Relaxed structures from a DFT study of Mg on Al's site at the inversion domain boundary of the type IDB* on (10-10) in AlN (P63mc)

They can include metastable forms and reference structures, such as a clean host or a free molecule. Learned potentials proposed many of the starting structures, and made any amorphous part.

A guest at one site (Al167MgN168, charge -1), relaxed in r2SCAN:
336
Lattice="9.3213 0 0 0 9.9579 0 0 0 37.7299" pbc="T T T"
N 0 3.041 0.85
N 3.106 3.041 0.85
N 6.214 3.041 0.839
Al -0.001 4.941 0.866
Al 3.107 4.941 0.866
Al 6.214 4.94 0.863
N 0 8.02 0.855
N 3.107 8.02 0.855
N 6.214 8.02 0.852
Al 0 9.92 0.869
Al 3.106 9.92 0.869
Al 6.214 9.918 0.866
N 4.661 0.55 1.75
N 7.767 0.55 1.75
N 1.553 5.532 1.748
N 4.662 5.533 1.747
N 7.766 5.533 1.747
N 1.553 0.553 1.752
Al 1.553 2.453 1.764
Al 4.664 2.45 1.752
Al 7.764 2.45 1.752
Al 1.553 7.431 1.765
Al 4.661 7.431 1.763
Al 7.766 7.431 1.763
N 1.553 3.042 3.543
N 4.672 3.041 3.52
N 7.756 3.041 3.52
N 1.553 8.029 3.545
N 4.665 8.025 3.544
N 7.763 8.025 3.544
Al 1.553 4.942 3.559
Al 4.66 4.938 3.555
Al 7.768 4.938 3.555
Al 1.553 9.931 3.567
Al 4.659 9.927 3.564
Al 7.768 9.927 3.564
N 6.214 0.557 4.448
Al 3.122 2.458 4.449
Al 6.214 2.459 4.449
Al 9.306 2.458 4.449
N 3.108 5.545 4.428
N 6.214 5.53 4.446
N 9.319 5.545 4.428
Al 3.109 7.433 4.444
Al 6.214 7.429 4.449
Al 9.319 7.433 4.444
N 3.108 0.551 4.45
N 9.32 0.551 4.45
N 6.214 3.044 6.245
N 3.218 3.092 6.17
N 9.21 3.092 6.17
Al 3.123 4.937 6.238
Al 9.305 4.937 6.238
N 3.119 8.015 6.232
N 6.214 8.033 6.238
N 9.309 8.015 6.232
Al 6.214 4.929 6.257
Al 0.013 9.915 6.272
Al 3.094 9.915 6.272
Al 6.214 9.923 6.257
N 4.662 0.535 7.124
N 7.766 0.535 7.124
Mg 1.553 2.53 7.118
Al 4.659 2.465 7.103
Al 7.769 2.465 7.103
N 1.553 5.517 7.105
N 4.67 5.536 7.119
N 7.758 5.536 7.119
Al 4.664 7.444 7.111
Al 7.764 7.444 7.111
Al 1.553 7.465 7.115
N 1.553 0.417 7.164
Al 4.655 0.639 8.999
Al 7.773 0.639 8.999
Al 1.553 0.651 9.003
N 4.66 2.557 9.003
N 7.768 2.557 9.003
Al 1.553 5.598 8.986
Al 4.66 5.616 8.994
Al 7.768 5.616 8.994
N 1.553 7.517 9.005
N 4.662 7.538 9
N 7.766 7.538 9
N 1.553 2.526 9.136
N 3.114 0.042 9.887
N 9.314 0.042 9.887
N 6.214 0.055 9.876
Al 0.002 3.131 9.88
Al 3.104 3.131 9.88
Al 6.214 3.138 9.855
N 3.112 5.029 9.876
N 6.214 5.031 9.874
N 9.316 5.029 9.876
Al 0.002 8.118 9.855
Al 3.104 8.118 9.855
Al 6.214 8.124 9.855
Al 3.109 0.654 11.664
Al 6.214 0.653 11.663
Al 9.319 0.654 11.664
N 3.122 2.549 11.7
N 9.306 2.549 11.7
N 6.214 2.551 11.673
Al -0.001 5.628 11.66
Al 3.107 5.628 11.66
Al 6.214 5.631 11.66
N -0.001 7.525 11.67
N 3.107 7.525 11.67
N 6.214 7.529 11.667
N 1.553 0.06 12.568
N 4.663 0.058 12.57
N 7.765 0.058 12.57
Al 1.553 3.134 12.555
Al 4.667 3.14 12.564
Al 7.761 3.14 12.564
N 1.553 5.037 12.564
N 4.663 5.042 12.567
N 7.765 5.042 12.567
Al 1.553 8.117 12.55
Al 4.66 8.117 12.551
Al 7.768 8.117 12.551
Al 1.553 0.653 14.349
Al 1.553 5.63 14.346
Al 4.661 5.632 14.349
Al 7.767 5.632 14.349
Al 4.662 0.652 14.351
Al 7.766 0.652 14.351
N 1.553 2.551 14.366
N 4.665 2.552 14.37
N 7.763 2.552 14.37
N 1.553 7.53 14.359
N 4.661 7.531 14.36
N 7.767 7.531 14.36
Al -0.001 3.141 15.247
Al 3.107 3.141 15.247
Al 0 8.121 15.244
Al 3.107 8.121 15.244
Al 6.214 8.121 15.245
N 0 0.062 15.257
N 3.107 0.062 15.257
N 6.214 0.062 15.259
Al 6.214 3.143 15.254
N 0 5.042 15.255
N 3.107 5.042 15.255
N 6.214 5.043 15.258
Al 0 0.654 17.04
Al 3.107 0.654 17.04
Al 6.214 0.654 17.042
Al 0 5.633 17.039
Al 3.107 5.633 17.039
Al 6.214 5.633 17.041
N 0 7.532 17.048
N 3.107 7.532 17.048
N 6.214 7.533 17.05
N 0 2.553 17.052
N 3.107 2.553 17.052
N 6.214 2.553 17.056
N 1.553 0.064 17.945
N 4.66 0.064 17.946
N 7.768 0.064 17.946
Al 1.553 3.143 17.937
Al 4.66 3.144 17.939
Al 7.768 3.144 17.939
N 1.553 5.043 17.945
N 4.66 5.044 17.945
N 7.768 5.044 17.945
Al 1.553 8.122 17.935
Al 4.66 8.122 17.936
Al 7.768 8.122 17.936
Al 1.553 0.654 19.731
Al 4.66 0.654 19.731
Al 7.768 0.654 19.731
N 1.553 2.554 19.738
N 4.66 2.554 19.739
N 7.768 2.554 19.739
Al 1.553 5.633 19.73
Al 4.66 5.633 19.731
Al 7.768 5.633 19.731
N 1.553 7.533 19.737
N 4.66 7.533 19.737
N 7.768 7.533 19.737
N 0 0.065 20.633
N 3.107 0.065 20.633
N 6.214 0.065 20.633
Al 0 3.144 20.627
Al 3.107 3.144 20.627
Al 6.214 3.144 20.627
N 0 5.044 20.633
N 3.107 5.044 20.633
N 6.214 5.044 20.633
Al 0 8.123 20.626
Al 3.107 8.123 20.626
Al 6.214 8.123 20.626
Al 0 0.653 22.423
Al 3.107 0.653 22.423
Al 6.214 0.653 22.423
N 0 2.554 22.426
N 3.107 2.554 22.426
N 6.214 2.554 22.426
Al 0 5.632 22.423
Al 3.107 5.632 22.423
Al 6.214 5.632 22.423
N 0 7.533 22.425
N 3.107 7.533 22.425
N 6.214 7.533 22.425
N 1.553 0.064 23.321
N 4.66 0.064 23.321
N 7.768 0.064 23.321
Al 1.553 3.146 23.313
Al 4.66 3.146 23.313
Al 7.768 3.146 23.313
N 1.553 5.043 23.321
N 4.66 5.043 23.321
N 7.768 5.043 23.321
Al 1.553 8.125 23.312
Al 4.66 8.125 23.312
Al 7.768 8.125 23.312
Al 1.553 0.655 25.119
Al 4.66 0.655 25.119
Al 7.767 0.655 25.119
N 1.553 2.545 25.11
N 4.66 2.545 25.11
N 7.767 2.545 25.11
Al 1.553 5.634 25.119
Al 4.66 5.634 25.119
Al 7.767 5.634 25.119
N 1.553 7.524 25.11
N 4.66 7.524 25.11
N 7.767 7.524 25.11
N 0 0.071 25.983
N 3.107 0.071 25.983
N 6.214 0.071 25.983
Al 0 3.13 25.977
Al 3.107 3.13 25.977
Al 6.214 3.13 25.977
N 0 5.05 25.983
N 3.107 5.05 25.983
N 6.214 5.05 25.983
Al 0 8.109 25.977
Al 3.107 8.109 25.977
Al 6.214 8.109 25.977
N 0 3.029 27.856
N 3.107 3.029 27.856
N 6.214 3.029 27.856
Al 0 4.949 27.864
Al 3.107 4.949 27.864
Al 6.214 4.949 27.864
N 0 8.008 27.856
N 3.107 8.008 27.856
N 6.214 8.008 27.856
Al 0 9.928 27.864
Al 3.107 9.928 27.864
Al 6.214 9.928 27.864
N 1.553 0.556 28.729
N 4.66 0.556 28.729
N 7.767 0.556 28.729
Al 1.553 2.446 28.721
Al 4.66 2.446 28.721
Al 7.767 2.446 28.721
N 1.553 5.535 28.729
N 4.66 5.535 28.729
N 7.767 5.535 28.729
Al 1.553 7.425 28.722
Al 4.66 7.425 28.722
Al 7.767 7.425 28.722
N 1.553 3.037 30.517
N 4.66 3.037 30.518
N 7.768 3.037 30.518
Al 1.553 4.934 30.528
Al 4.66 4.934 30.528
Al 7.768 4.934 30.528
N 1.553 8.016 30.518
N 4.66 8.016 30.518
N 7.768 8.016 30.518
Al 1.553 9.913 30.528
Al 4.66 9.913 30.529
Al 7.768 9.913 30.529
N 0 0.548 31.414
N 3.107 0.548 31.414
N 6.214 0.548 31.414
Al 0 2.449 31.417
Al 3.107 2.449 31.417
Al 6.214 2.449 31.417
N 0 5.527 31.414
N 3.107 5.527 31.414
N 6.214 5.527 31.414
Al 0 7.428 31.418
Al 3.107 7.428 31.418
Al 6.214 7.428 31.418
N 0 3.037 33.205
N 3.106 3.037 33.205
N 6.214 3.037 33.205
Al 0 4.937 33.214
Al 3.107 4.937 33.214
Al 6.214 4.937 33.214
N 0 8.016 33.206
N 3.107 8.016 33.206
N 6.214 8.016 33.206
Al 0 9.915 33.215
Al 3.107 9.915 33.215
Al 6.214 9.915 33.215
N 1.553 0.548 34.102
N 4.66 0.548 34.102
N 7.768 0.548 34.102
Al 1.553 2.448 34.109
Al 4.66 2.448 34.108
Al 7.768 2.448 34.108
N 1.553 5.527 34.102
N 4.66 5.527 34.101
N 7.768 5.527 34.101
Al 1.553 7.427 34.111
Al 4.66 7.427 34.11
Al 7.768 7.427 34.11
N 1.553 3.039 35.892
N 4.659 3.038 35.891
N 7.769 3.038 35.891
Al 1.553 4.938 35.905
Al 4.66 4.938 35.904
Al 7.768 4.938 35.904
N 1.553 8.017 35.895
N 4.66 8.017 35.895
N 7.768 8.017 35.895
Al 1.553 9.917 35.906
Al 4.66 9.917 35.905
Al 7.768 9.917 35.905
N 0 0.549 36.791
N 3.107 0.549 36.791
N 6.214 0.549 36.789
Al 0 2.449 36.8
Al 3.106 2.449 36.8
Al 6.214 2.448 36.794
N 0 5.529 36.79
N 3.107 5.529 36.79
N 6.214 5.529 36.787
Al 0 7.428 36.803
Al 3.107 7.428 36.803
Al 6.214 7.428 36.801

A guest at one site (Al167MgN168, charge -1), relaxed in r2SCAN:
336
Lattice="9.3213 0 0 0 9.9579 0 0 0 37.7299" pbc="T T T"
N 0 3.035 0.856
N 3.109 3.037 0.852
N 6.212 3.037 0.852
Al 0 4.935 0.869
Al 3.107 4.935 0.867
Al 6.213 4.935 0.867
N 0 8.016 0.853
N 3.11 8.012 0.851
N 6.211 8.012 0.851
Al 0 9.918 0.865
Al 3.112 9.912 0.857
Al 6.209 9.912 0.857
N 1.567 0.545 1.725
N 4.66 0.546 1.747
N 7.754 0.545 1.725
N 1.555 5.528 1.748
N 7.766 5.528 1.748
Al 1.556 2.442 1.763
Al 4.66 2.446 1.762
Al 7.765 2.441 1.763
N 4.66 5.525 1.754
Al 1.554 7.427 1.762
Al 4.66 7.425 1.763
Al 7.767 7.427 1.762
N 1.565 3.046 3.541
N 4.66 3.036 3.546
N 7.756 3.046 3.541
N 1.555 8.013 3.542
N 4.66 8.016 3.546
N 7.766 8.013 3.542
Al 1.545 9.923 3.542
Al 7.775 9.923 3.542
Al 1.556 4.937 3.556
Al 4.66 4.937 3.562
Al 7.765 4.937 3.556
Al 4.66 9.918 3.559
N 0 0.589 4.313
N 3.107 0.544 4.442
N 6.214 0.544 4.442
Al 0 2.439 4.432
Al 3.105 2.441 4.449
Al 6.216 2.441 4.449
N 0 5.508 4.434
N 3.108 5.53 4.449
N 6.212 5.53 4.449
Al 3.104 7.429 4.448
Al 6.217 7.429 4.448
Al 0 7.414 4.455
N 0 3.035 6.24
N 3.116 3.052 6.235
N 6.205 3.052 6.235
N 0 7.896 6.238
N 3.107 8.015 6.24
N 6.213 8.015 6.24
Al 0 4.938 6.255
Al 3.11 4.932 6.255
Al 6.21 4.932 6.255
Mg 0 9.928 6.253
Al 3.105 9.914 6.263
Al 6.216 9.914 6.263
N 4.66 0.529 7.117
Al 1.564 2.448 7.118
Al 4.66 2.444 7.104
Al 7.756 2.448 7.118
N 1.564 5.493 7.133
N 4.66 5.523 7.124
N 7.756 5.493 7.133
Al 1.546 7.425 7.105
Al 4.66 7.443 7.109
Al 7.775 7.425 7.106
N 1.659 0.576 7.182
N 7.661 0.576 7.182
Al 4.66 0.633 8.992
Al 1.568 0.655 9.006
Al 7.753 0.655 9.006
N 1.55 2.586 9.019
N 4.66 2.557 8.997
N 7.77 2.586 9.019
Al 1.556 5.61 9
Al 4.66 5.624 8.998
Al 7.764 5.61 9
N 1.556 7.53 9.001
N 4.66 7.544 8.999
N 7.764 7.53 9.001
Al 0 8.128 9.845
N 0 0.061 9.879
N 3.115 0.056 9.897
N 6.206 0.056 9.897
Al 3.11 3.147 9.858
Al 6.211 3.147 9.858
Al 0 3.155 9.866
N 0 5.044 9.885
N 3.114 5.037 9.883
N 6.207 5.037 9.883
Al 3.104 8.127 9.855
Al 6.216 8.127 9.855
Al 0 0.659 11.661
Al 3.111 0.659 11.67
Al 6.21 0.659 11.67
N 0 2.557 11.678
N 3.11 2.557 11.675
N 6.211 2.557 11.675
Al 0 5.643 11.664
Al 3.108 5.639 11.665
Al 6.212 5.639 11.665
N 0 7.539 11.667
N 3.107 7.534 11.671
N 6.213 7.534 11.671
N 1.553 0.068 12.57
N 4.66 0.067 12.578
N 7.767 0.068 12.57
Al 1.554 3.146 12.554
Al 4.66 3.146 12.557
Al 7.767 3.146 12.554
N 1.553 5.047 12.567
N 4.66 5.047 12.57
N 7.767 5.047 12.567
Al 1.553 8.126 12.551
Al 4.66 8.125 12.554
Al 7.768 8.126 12.551
Al 1.553 5.638 14.349
Al 7.767 5.638 14.349
Al 1.553 0.659 14.351
Al 4.66 0.659 14.356
Al 7.768 0.659 14.351
N 1.554 2.559 14.362
N 4.66 2.559 14.364
N 7.767 2.559 14.362
Al 4.66 5.638 14.352
N 1.553 7.537 14.359
N 4.66 7.537 14.362
N 7.767 7.537 14.359
Al 0 3.148 15.246
Al 3.106 3.148 15.247
Al 6.214 3.148 15.247
Al 0 8.127 15.244
Al 3.106 8.127 15.245
Al 6.214 8.127 15.245
N 0 0.069 15.257
N 3.106 0.069 15.259
N 6.215 0.069 15.259
N 0 5.048 15.256
N 3.106 5.048 15.257
N 6.214 5.048 15.257
Al 0 0.659 17.041
Al 3.106 0.659 17.042
Al 6.214 0.659 17.042
N 0 2.559 17.049
Al 0 5.638 17.04
Al 3.107 5.638 17.041
Al 6.214 5.638 17.041
N 0 7.538 17.048
N 3.107 7.537 17.049
N 6.214 7.537 17.049
N 3.107 2.559 17.05
N 6.214 2.559 17.05
N 1.553 0.069 17.945
N 4.66 0.069 17.945
N 7.768 0.069 17.945
Al 1.553 3.148 17.937
Al 4.66 3.148 17.938
Al 7.768 3.148 17.937
N 1.553 5.048 17.944
N 4.66 5.048 17.944
N 7.768 5.048 17.944
Al 1.553 8.127 17.937
Al 4.66 8.127 17.937
Al 7.768 8.127 17.937
Al 1.553 0.658 19.732
Al 4.66 0.658 19.732
Al 7.768 0.658 19.732
N 1.553 2.558 19.737
N 4.66 2.558 19.737
N 7.768 2.558 19.737
Al 1.553 5.637 19.731
Al 4.66 5.637 19.731
Al 7.767 5.637 19.731
N 1.553 7.536 19.737
N 4.66 7.536 19.737
N 7.767 7.536 19.737
N 0 0.067 20.633
N 3.107 0.068 20.633
N 6.214 0.068 20.633
Al 0 3.147 20.627
Al 3.107 3.147 20.627
Al 6.214 3.147 20.627
N 0 5.047 20.632
N 3.107 5.047 20.632
N 6.214 5.047 20.632
Al 0 8.126 20.627
Al 3.107 8.126 20.627
Al 6.214 8.126 20.627
Al 0 0.654 22.424
Al 3.107 0.654 22.424
Al 6.214 0.654 22.424
N 0 2.555 22.425
N 3.107 2.555 22.425
N 6.214 2.555 22.425
Al 0 5.633 22.424
Al 3.107 5.633 22.423
Al 6.214 5.633 22.423
N 0 7.534 22.424
N 3.107 7.534 22.424
N 6.214 7.534 22.424
N 1.553 0.065 23.32
N 4.66 0.065 23.32
N 7.767 0.065 23.32
Al 1.553 3.147 23.313
Al 4.66 3.147 23.313
Al 7.767 3.147 23.313
N 1.553 5.044 23.32
N 4.66 5.044 23.32
N 7.767 5.044 23.32
Al 1.553 8.126 23.313
Al 4.66 8.126 23.313
Al 7.767 8.126 23.313
Al 1.553 0.655 25.12
Al 4.66 0.655 25.12
Al 7.767 0.655 25.12
N 1.553 2.545 25.109
N 4.66 2.545 25.109
N 7.767 2.545 25.109
Al 1.553 5.634 25.12
Al 4.66 5.634 25.12
Al 7.767 5.634 25.12
N 1.553 7.524 25.109
N 4.66 7.524 25.109
N 7.767 7.524 25.109
N 0 0.07 25.982
N 3.107 0.071 25.982
N 6.214 0.07 25.982
Al 0 3.129 25.977
Al 3.107 3.129 25.977
Al 6.214 3.129 25.977
N 0 5.05 25.983
N 3.107 5.05 25.983
N 6.214 5.05 25.983
Al 0 8.108 25.977
Al 3.107 8.108 25.977
Al 6.214 8.108 25.977
N 0 3.027 27.855
N 3.107 3.027 27.855
N 6.214 3.027 27.855
Al 0 4.948 27.864
Al 3.107 4.948 27.864
Al 6.214 4.948 27.864
N 0 8.006 27.855
N 3.107 8.006 27.855
N 6.214 8.006 27.855
Al 0 9.927 27.864
Al 3.107 9.927 27.864
Al 6.214 9.927 27.864
N 1.553 0.554 28.728
N 4.66 0.554 28.728
N 7.767 0.554 28.728
Al 1.553 2.444 28.722
Al 4.66 2.444 28.722
Al 7.767 2.444 28.722
N 1.553 5.533 28.729
N 4.66 5.533 28.729
N 7.767 5.533 28.729
Al 1.553 7.423 28.722
Al 4.66 7.423 28.722
Al 7.767 7.423 28.722
N 1.553 3.035 30.517
N 4.66 3.034 30.517
N 7.768 3.035 30.517
Al 1.553 4.932 30.529
Al 4.66 4.932 30.529
Al 7.768 4.932 30.529
N 1.553 8.013 30.517
N 4.66 8.013 30.517
N 7.768 8.013 30.517
Al 1.553 9.911 30.528
Al 4.66 9.911 30.528
Al 7.768 9.911 30.528
N 0 0.545 31.413
N 3.106 0.545 31.412
N 6.214 0.545 31.412
Al 0 2.446 31.418
Al 3.106 2.446 31.418
Al 6.214 2.446 31.418
N 0 5.524 31.414
N 3.107 5.524 31.413
N 6.214 5.524 31.413
Al 0 7.425 31.418
Al 3.107 7.425 31.418
Al 6.214 7.425 31.418
N 0 3.034 33.206
N 3.106 3.034 33.205
N 6.214 3.034 33.205
Al 0 4.933 33.216
Al 3.106 4.933 33.215
Al 6.214 4.933 33.215
N 0 8.012 33.205
N 3.106 8.012 33.205
N 6.214 8.012 33.205
Al 0 9.912 33.214
Al 3.106 9.912 33.213
Al 6.214 9.912 33.213
N 1.553 0.544 34.099
N 4.66 0.544 34.096
N 7.767 0.544 34.099
Al 1.553 2.444 34.111
Al 4.66 2.444 34.109
Al 7.767 2.444 34.111
N 1.553 5.523 34.102
N 4.66 5.523 34.1
N 7.767 5.523 34.102
Al 1.553 7.423 34.111
Al 4.66 7.422 34.109
Al 7.767 7.423 34.111
N 1.553 3.034 35.894
N 4.66 3.034 35.892
N 7.767 3.034 35.894
Al 1.553 4.933 35.906
Al 4.66 4.933 35.904
Al 7.767 4.933 35.906
N 1.553 8.013 35.894
N 4.66 8.012 35.891
N 7.767 8.013 35.894
Al 1.553 9.913 35.904
Al 4.66 9.912 35.898
Al 7.767 9.913 35.904
N 0 0.545 36.785
N 3.11 0.545 36.781
N 6.21 0.545 36.781
Al 0 2.444 36.803
Al 3.108 2.444 36.801
Al 6.213 2.444 36.801
N 0 5.524 36.791
N 3.107 5.523 36.79
N 6.213 5.523 36.79
Al 0 7.424 36.803
Al 3.107 7.423 36.8
Al 6.213 7.423 36.8

A guest at one site (Al167MgN168, charge -1), relaxed in r2SCAN:
336
Lattice="9.3213 0 0 0 9.9579 0 0 0 37.7299" pbc="T T T"
N 3.117 3.043 0.831
N 6.203 3.043 0.831
N -0.001 3.043 0.852
Al -0.001 4.942 0.87
Al 3.105 4.939 0.867
Al 6.214 4.939 0.867
N -0.001 8.03 0.856
N 3.11 8.026 0.854
N 6.209 8.026 0.854
Al -0.001 9.931 0.873
Al 3.106 9.927 0.869
Al 6.213 9.927 0.869
N 1.553 5.545 1.742
N 7.766 5.545 1.742
N 1.556 0.554 1.754
N 4.66 0.559 1.756
N 7.764 0.554 1.754
Al 1.567 2.463 1.764
Al 4.66 2.463 1.763
Al 7.753 2.463 1.764
N 4.66 5.533 1.757
Al 1.555 7.434 1.759
Al 4.66 7.434 1.764
Al 7.765 7.434 1.759
N 1.658 3.089 3.489
N 7.662 3.089 3.489
N 1.565 8.006 3.545
N 7.754 8.006 3.545
N 4.66 3.042 3.555
Al 1.563 4.941 3.552
Al 4.66 4.937 3.563
Al 7.756 4.941 3.552
N 4.66 8.03 3.551
Al 1.544 9.916 3.564
Al 4.66 9.932 3.561
Al 7.776 9.916 3.564
Al 3.103 2.459 4.434
Al 6.217 2.459 4.434
Al -0.001 7.441 4.448
Al 3.11 7.432 4.447
Al 6.21 7.432 4.447
N -0.001 0.427 4.457
N 3.107 0.552 4.454
N 6.213 0.552 4.454
Mg -0.001 2.473 4.457
N -0.001 5.529 4.455
N 3.115 5.545 4.46
N 6.204 5.545 4.46
Al 3.104 4.937 6.25
Al 6.215 4.937 6.25
N 3.109 8.035 6.249
N 6.211 8.035 6.249
Al -0.001 9.908 6.246
N 3.105 3.047 6.254
N 6.214 3.047 6.254
Al -0.001 4.938 6.27
N -0.001 8.012 6.265
Al 3.103 9.926 6.251
Al 6.216 9.926 6.251
N -0.001 3.095 6.394
N 1.553 0.536 7.134
N 4.66 0.543 7.127
N 7.766 0.536 7.134
Al 1.546 2.468 7.131
Al 4.66 2.464 7.11
Al 7.774 2.468 7.131
N 1.565 5.537 7.127
N 4.66 5.52 7.125
N 7.754 5.537 7.127
Al 1.557 7.445 7.114
Al 4.66 7.441 7.109
Al 7.763 7.445 7.114
Al 1.555 0.633 9.001
Al 4.66 0.638 8.997
Al 7.764 0.633 9.001
N 1.564 2.544 9.029
N 7.755 2.544 9.029
N 4.66 2.557 9.006
Al 1.555 5.617 8.994
Al 4.66 5.614 8.994
Al 7.764 5.617 8.994
N 1.554 7.539 9.009
N 4.66 7.534 9.002
N 7.765 7.539 9.009
N -0.001 0.049 9.881
N 3.111 0.048 9.881
N 6.209 0.048 9.881
Al 3.11 3.139 9.864
Al 6.21 3.139 9.864
Al 9.32 3.137 9.851
N -0.001 5.03 9.872
N 3.108 5.031 9.879
N 6.212 5.031 9.879
Al 3.108 8.119 9.858
Al 6.211 8.119 9.858
Al 9.32 8.12 9.857
Al -0.001 0.655 11.662
Al 3.107 0.652 11.664
Al 6.212 0.652 11.664
N 3.11 2.549 11.677
N 6.21 2.549 11.677
N -0.001 2.551 11.672
Al -0.001 5.629 11.658
Al 3.107 5.631 11.662
Al 6.213 5.631 11.662
N 3.107 7.528 11.671
N 6.212 7.528 11.671
N 9.32 7.526 11.67
N 1.553 0.06 12.565
N 4.66 0.06 12.568
N 7.767 0.06 12.565
Al 1.552 3.138 12.553
Al 4.66 3.139 12.559
Al 7.767 3.138 12.553
N 1.553 5.039 12.564
N 4.66 5.04 12.567
N 7.767 5.039 12.564
Al 1.552 8.117 12.552
Al 4.66 8.117 12.554
Al 7.767 8.117 12.552
Al 1.553 0.652 14.349
Al 7.767 0.652 14.349
Al 1.552 5.631 14.348
Al 7.767 5.631 14.348
Al 4.66 0.652 14.351
N 1.553 2.552 14.359
N 4.66 2.551 14.363
N 7.767 2.552 14.359
Al 4.66 5.631 14.35
N 1.553 7.53 14.358
N 4.66 7.531 14.36
N 7.767 7.53 14.358
Al -0.001 3.141 15.245
Al 3.106 3.142 15.247
Al 6.214 3.142 15.247
Al -0.001 8.12 15.244
Al 3.106 8.121 15.245
Al 6.214 8.121 15.245
N -0.001 0.062 15.254
N 3.106 0.062 15.254
N 6.214 0.062 15.254
N -0.001 5.042 15.253
N 3.106 5.042 15.254
N 6.214 5.042 15.254
Al -0.001 0.653 17.039
Al 3.106 0.653 17.04
Al 6.214 0.653 17.04
N -0.001 2.553 17.047
N 3.106 2.553 17.048
N 6.214 2.553 17.048
Al -0.001 5.632 17.039
Al 3.106 5.632 17.039
Al 6.214 5.632 17.039
N -0.001 7.532 17.046
N 3.106 7.532 17.046
N 6.213 7.532 17.046
N 1.552 0.063 17.942
N 4.66 0.063 17.942
N 7.767 0.063 17.942
Al 1.552 3.143 17.937
Al 4.66 3.143 17.936
Al 7.767 3.143 17.937
N 1.552 5.043 17.942
N 4.66 5.043 17.942
N 7.767 5.043 17.942
Al 1.552 8.122 17.936
Al 4.66 8.122 17.936
Al 7.767 8.122 17.936
Al 1.553 0.653 19.731
Al 4.66 0.653 19.731
Al 7.767 0.653 19.731
N 1.553 2.553 19.735
N 4.66 2.553 19.734
N 7.767 2.553 19.735
Al 1.553 5.632 19.731
Al 4.66 5.632 19.73
Al 7.767 5.632 19.731
N 1.553 7.532 19.734
N 4.66 7.532 19.734
N 7.767 7.532 19.734
N -0.001 0.063 20.63
N 3.106 0.063 20.63
N 6.213 0.063 20.63
Al -0.001 3.143 20.626
Al 3.106 3.143 20.626
Al 6.213 3.143 20.626
N -0.001 5.042 20.63
N 3.106 5.042 20.63
N 6.213 5.042 20.63
Al -0.001 8.122 20.626
Al 3.106 8.122 20.626
Al 6.213 8.122 20.626
Al -0.001 0.651 22.423
Al 3.106 0.651 22.423
Al 6.213 0.651 22.423
N -0.001 2.552 22.422
N 3.106 2.552 22.422
N 6.213 2.552 22.422
Al -0.001 5.63 22.423
Al 3.106 5.63 22.423
Al 6.213 5.63 22.423
N -0.001 7.531 22.422
N 3.106 7.531 22.422
N 6.213 7.531 22.422
N 1.553 0.062 23.318
N 4.66 0.062 23.318
N 7.767 0.062 23.318
Al 1.553 3.144 23.312
Al 4.66 3.144 23.312
Al 7.767 3.144 23.312
N 1.553 5.041 23.317
N 4.66 5.041 23.317
N 7.767 5.041 23.317
Al 1.553 8.123 23.312
Al 4.66 8.123 23.312
Al 7.767 8.123 23.312
Al 1.553 0.652 25.119
Al 4.66 0.652 25.119
Al 7.767 0.652 25.119
N 1.553 2.542 25.106
N 4.66 2.542 25.106
N 7.767 2.542 25.106
Al 1.553 5.632 25.119
Al 4.66 5.631 25.119
Al 7.767 5.632 25.119
N 1.553 7.521 25.107
N 4.66 7.521 25.107
N 7.767 7.521 25.107
N -0.001 0.068 25.98
N 3.106 0.068 25.98
N 6.213 0.068 25.98
Al -0.001 3.127 25.977
Al 3.106 3.127 25.977
Al 6.213 3.127 25.977
N -0.001 5.048 25.98
N 3.106 5.048 25.98
N 6.213 5.048 25.98
Al -0.001 8.106 25.977
Al 3.106 8.106 25.977
Al 6.213 8.106 25.977
N -0.001 3.027 27.852
N 3.106 3.027 27.852
N 6.213 3.027 27.852
Al -0.001 4.947 27.863
Al 3.106 4.947 27.864
Al 6.213 4.947 27.864
N -0.001 8.006 27.853
N 3.106 8.006 27.853
N 6.213 8.006 27.853
Al -0.001 9.926 27.864
Al 3.106 9.926 27.864
Al 6.213 9.926 27.864
N 1.553 0.554 28.726
N 4.66 0.554 28.726
N 7.767 0.554 28.726
Al 1.553 2.444 28.721
Al 4.66 2.444 28.721
Al 7.767 2.444 28.721
N 1.553 5.533 28.726
N 4.66 5.533 28.726
N 7.767 5.533 28.726
Al 1.553 7.423 28.722
Al 4.66 7.423 28.722
Al 7.767 7.423 28.722
N 1.552 3.037 30.514
N 4.66 3.036 30.514
N 7.767 3.037 30.514
Al 1.553 4.934 30.529
Al 4.66 4.934 30.529
Al 7.767 4.934 30.529
N 1.552 8.015 30.516
N 4.66 8.015 30.516
N 7.767 8.015 30.516
Al 1.552 9.912 30.529
Al 4.66 9.913 30.529
Al 7.767 9.912 30.529
N -0.001 0.548 31.411
N 3.106 0.548 31.411
N 6.214 0.548 31.411
Al -0.001 2.449 31.417
Al 3.106 2.449 31.416
Al 6.214 2.449 31.416
N -0.001 5.527 31.412
N 3.106 5.527 31.411
N 6.214 5.527 31.411
Al -0.001 7.428 31.419
Al 3.106 7.428 31.419
Al 6.214 7.428 31.419
N -0.001 3.039 33.202
N 3.105 3.038 33.2
N 6.215 3.038 33.2
Al -0.001 4.938 33.216
Al 3.106 4.938 33.215
Al 6.214 4.938 33.215
N -0.001 8.017 33.205
N 3.106 8.017 33.204
N 6.214 8.017 33.204
Al -0.001 9.917 33.216
Al 3.106 9.917 33.215
Al 6.214 9.917 33.215
N 1.553 0.55 34.1
N 4.66 0.549 34.097
N 7.767 0.55 34.1
Al 1.552 2.45 34.109
Al 4.66 2.449 34.104
Al 7.768 2.45 34.109
N 1.553 5.529 34.1
N 4.66 5.529 34.098
N 7.767 5.529 34.1
Al 1.553 7.429 34.113
Al 4.66 7.428 34.11
Al 7.767 7.429 34.113
N 1.552 3.041 35.889
N 4.66 3.041 35.88
N 7.767 3.041 35.889
Al 1.553 4.941 35.907
Al 4.66 4.94 35.904
Al 7.767 4.941 35.907
N 1.553 8.021 35.895
N 4.66 8.02 35.892
N 7.767 8.021 35.895
Al 1.552 9.92 35.907
Al 4.66 9.919 35.904
Al 7.768 9.92 35.907
N -0.001 0.554 36.79
N 3.107 0.551 36.787
N 6.212 0.551 36.787
Al -0.001 2.454 36.805
Al 3.11 2.452 36.793
Al 6.21 2.452 36.793
N -0.001 5.533 36.789
N 3.108 5.533 36.788
N 6.212 5.533 36.788
Al -0.001 7.432 36.806
Al 3.107 7.432 36.803
Al 6.212 7.432 36.803
